Relaxed structures from a DFT study of Cu on C's site in C (Fd-3m)

They can include metastable forms, forms that only their symmetry keeps from distorting, and reference structures, such as a clean host or a free molecule. Many lattices were held, and may come from another functional. Learned potentials proposed many of the starting structures, and made any amorphous part.

A supercell with the defect (215 C and 1 Cu atoms, net moment 1 μB), relaxed in HSE06:
216
Lattice="0 0 10.6793 0 -10.6793 0 10.6793 0 0" pbc="T T T"
C 4.142 -6.819 0.3
C 2.085 -4.756 0.304
C 0.442 -10.236 0.445
C 4.006 -10.238 0.443
C 7.57 -10.24 0.444
C 2.227 -8.462 0.446
C 5.811 -8.482 0.442
C 9.342 -8.457 0.445
C 0.44 -6.673 0.447
C 7.567 -6.676 0.444
C 5.79 -4.897 0.447
C 9.341 -4.893 0.444
C 0.419 -3.089 0.442
C 4.002 -3.108 0.446
C 7.566 -3.113 0.445
C 2.223 -1.332 0.444
C 5.788 -1.333 0.445
C 9.339 -1.329 0.444
C 6.687 -9.357 1.334
C 10.222 -9.357 1.336
C 3.115 -9.349 1.334
C 1.309 -7.592 1.348
C 4.92 -7.593 1.321
C 8.455 -7.566 1.335
Cu 3.131 -5.775 1.346
C 6.678 -5.785 1.335
C 10.231 -5.785 1.335
C 1.309 -3.979 1.322
C 4.922 -3.976 1.347
C 8.455 -4.004 1.335
C 3.115 -2.22 1.335
C 6.688 -2.212 1.336
C 10.222 -2.213 1.334
C 1.333 -0.445 1.335
C 4.897 -0.445 1.335
C 8.455 -0.445 1.335
C 2.223 -10.237 2.226
C 5.788 -10.236 2.225
C 9.339 -10.24 2.225
C 0.419 -8.481 2.227
C 4.003 -8.462 2.223
C 7.566 -8.457 2.225
C 5.79 -6.673 2.222
C 9.342 -6.676 2.226
C 0.439 -4.896 2.223
C 7.567 -4.893 2.226
C 2.226 -3.107 2.223
C 5.813 -3.086 2.229
C 9.343 -3.112 2.225
C 0.442 -1.333 2.225
C 4.006 -1.331 2.226
C 7.571 -1.329 2.226
C 2.085 -6.815 2.364
C 4.161 -4.734 2.386
C 1.33 -9.355 3.12
C 4.895 -9.346 3.115
C 8.453 -9.347 3.116
C 3.103 -7.592 3.141
C 6.676 -7.564 3.114
C 10.224 -7.57 3.12
C 1.309 -5.797 3.141
C 4.922 -5.773 3.144
C 8.455 -5.785 3.116
C 3.125 -3.973 3.146
C 6.686 -3.999 3.121
C 10.233 -4.005 3.115
C 1.335 -2.223 3.115
C 4.9 -2.213 3.121
C 8.457 -2.222 3.117
C 3.115 -0.445 3.117
C 6.677 -0.443 3.117
C 10.232 -0.447 3.117
C 0.441 -10.239 4.008
C 4.005 -10.236 4.008
C 7.564 -10.233 4.006
C 2.222 -8.481 4.031
C 5.784 -8.454 4.004
C 9.339 -8.458 4.008
C 0.419 -6.678 4.031
C 4.002 -6.673 4.012
C 7.566 -6.675 4.007
C 2.226 -4.896 4.012
C 5.813 -4.891 4.034
C 9.343 -4.894 4.007
C 0.446 -3.116 4.004
C 4.009 -3.084 4.036
C 7.57 -3.111 4.009
C 2.224 -1.332 4.008
C 5.789 -1.329 4.009
C 9.345 -1.335 4.006
C 3.114 -9.357 4.907
C 6.675 -9.344 4.894
C 10.233 -9.346 4.896
C 1.33 -7.57 4.904
C 4.895 -7.565 4.896
C 8.453 -7.566 4.896
C 3.115 -5.785 4.899
C 6.688 -5.784 4.908
C 10.222 -5.786 4.907
C 1.335 -4.005 4.896
C 4.9 -3.998 4.906
C 8.457 -4.003 4.897
C 3.115 -2.21 4.909
C 6.677 -2.223 4.897
C 10.235 -2.225 4.894
C 1.333 -0.447 4.897
C 4.897 -0.443 4.897
C 8.455 -0.445 4.895
C 2.224 -10.24 5.791
C 5.786 -10.233 5.785
C 9.344 -10.235 5.786
C 0.441 -8.458 5.79
C 4.005 -8.457 5.787
C 7.564 -8.455 5.785
C 2.223 -6.676 5.788
C 5.788 -6.675 5.787
C 9.339 -6.676 5.79
C 0.442 -4.894 5.787
C 4.006 -4.893 5.789
C 7.571 -4.893 5.791
C 2.224 -3.112 5.788
C 5.789 -3.111 5.791
C 9.345 -3.114 5.784
C 0.444 -1.335 5.785
C 4.006 -1.328 5.791
C 7.566 -1.334 5.786
C 1.333 -9.347 6.676
C 4.897 -9.347 6.673
C 8.455 -9.345 6.674
C 3.115 -7.566 6.674
C 6.677 -7.566 6.673
C 10.232 -7.566 6.676
C 1.333 -5.785 6.674
C 4.897 -5.785 6.675
C 8.455 -5.785 6.675
C 3.115 -4.003 6.675
C 6.677 -4.003 6.676
C 10.232 -4.003 6.673
C 1.333 -2.223 6.673
C 4.897 -2.222 6.676
C 8.455 -2.224 6.675
C 3.115 -0.445 6.675
C 6.676 -0.445 6.675
C 10.233 -0.445 6.674
C 0.444 -10.234 7.565
C 4.006 -10.24 7.558
C 7.565 -10.235 7.564
C 2.224 -8.458 7.562
C 5.788 -8.458 7.559
C 9.345 -8.456 7.565
C 0.442 -6.675 7.562
C 4.006 -6.676 7.561
C 7.57 -6.676 7.559
C 2.223 -4.893 7.561
C 5.788 -4.894 7.563
C 9.339 -4.894 7.559
C 0.442 -3.112 7.559
C 4.005 -3.112 7.563
C 7.564 -3.114 7.565
C 2.224 -1.329 7.559
C 5.786 -1.335 7.565
C 9.344 -1.334 7.564
C 3.116 -9.358 8.441
C 4.9 -7.571 8.443
C 6.687 -5.786 8.442
C 10.222 -5.784 8.442
C 1.33 -4 8.444
C 3.114 -2.212 8.442
C 6.677 -9.346 8.453
C 10.235 -9.344 8.455
C 1.335 -7.565 8.453
C 8.456 -7.566 8.452
C 3.115 -5.786 8.45
C 4.895 -4.005 8.453
C 8.453 -4.003 8.452
C 6.675 -2.225 8.455
C 10.233 -2.223 8.453
C 1.333 -0.444 8.452
C 4.897 -0.447 8.452
C 8.455 -0.445 8.454
C 2.224 -10.237 9.341
C 5.788 -10.24 9.341
C 9.345 -10.234 9.344
C 0.446 -8.454 9.345
C 4.007 -8.483 9.315
C 7.569 -8.458 9.341
C 2.227 -6.674 9.338
C 5.811 -6.678 9.317
C 9.343 -6.675 9.342
C 0.419 -4.893 9.318
C 4.003 -4.896 9.337
C 7.566 -4.895 9.342
C 2.222 -3.088 9.318
C 5.784 -3.116 9.345
C 9.34 -3.112 9.341
C 0.441 -1.33 9.341
C 4.005 -1.333 9.342
C 7.564 -1.335 9.344
C 4.899 -9.356 10.228
C 1.335 -9.346 10.234
C 8.456 -9.347 10.232
C 3.127 -7.595 10.204
C 6.684 -7.57 10.229
C 10.233 -7.565 10.234
C 1.309 -5.772 10.207
C 4.92 -5.799 10.206
C 8.455 -5.785 10.232
C 3.103 -3.978 10.206
C 6.676 -4.005 10.234
C 10.224 -4 10.229
C 1.33 -2.215 10.229
C 4.895 -2.223 10.234
C 8.453 -2.223 10.232
C 3.115 -0.445 10.232
C 6.677 -0.447 10.232
C 10.232 -0.444 10.232
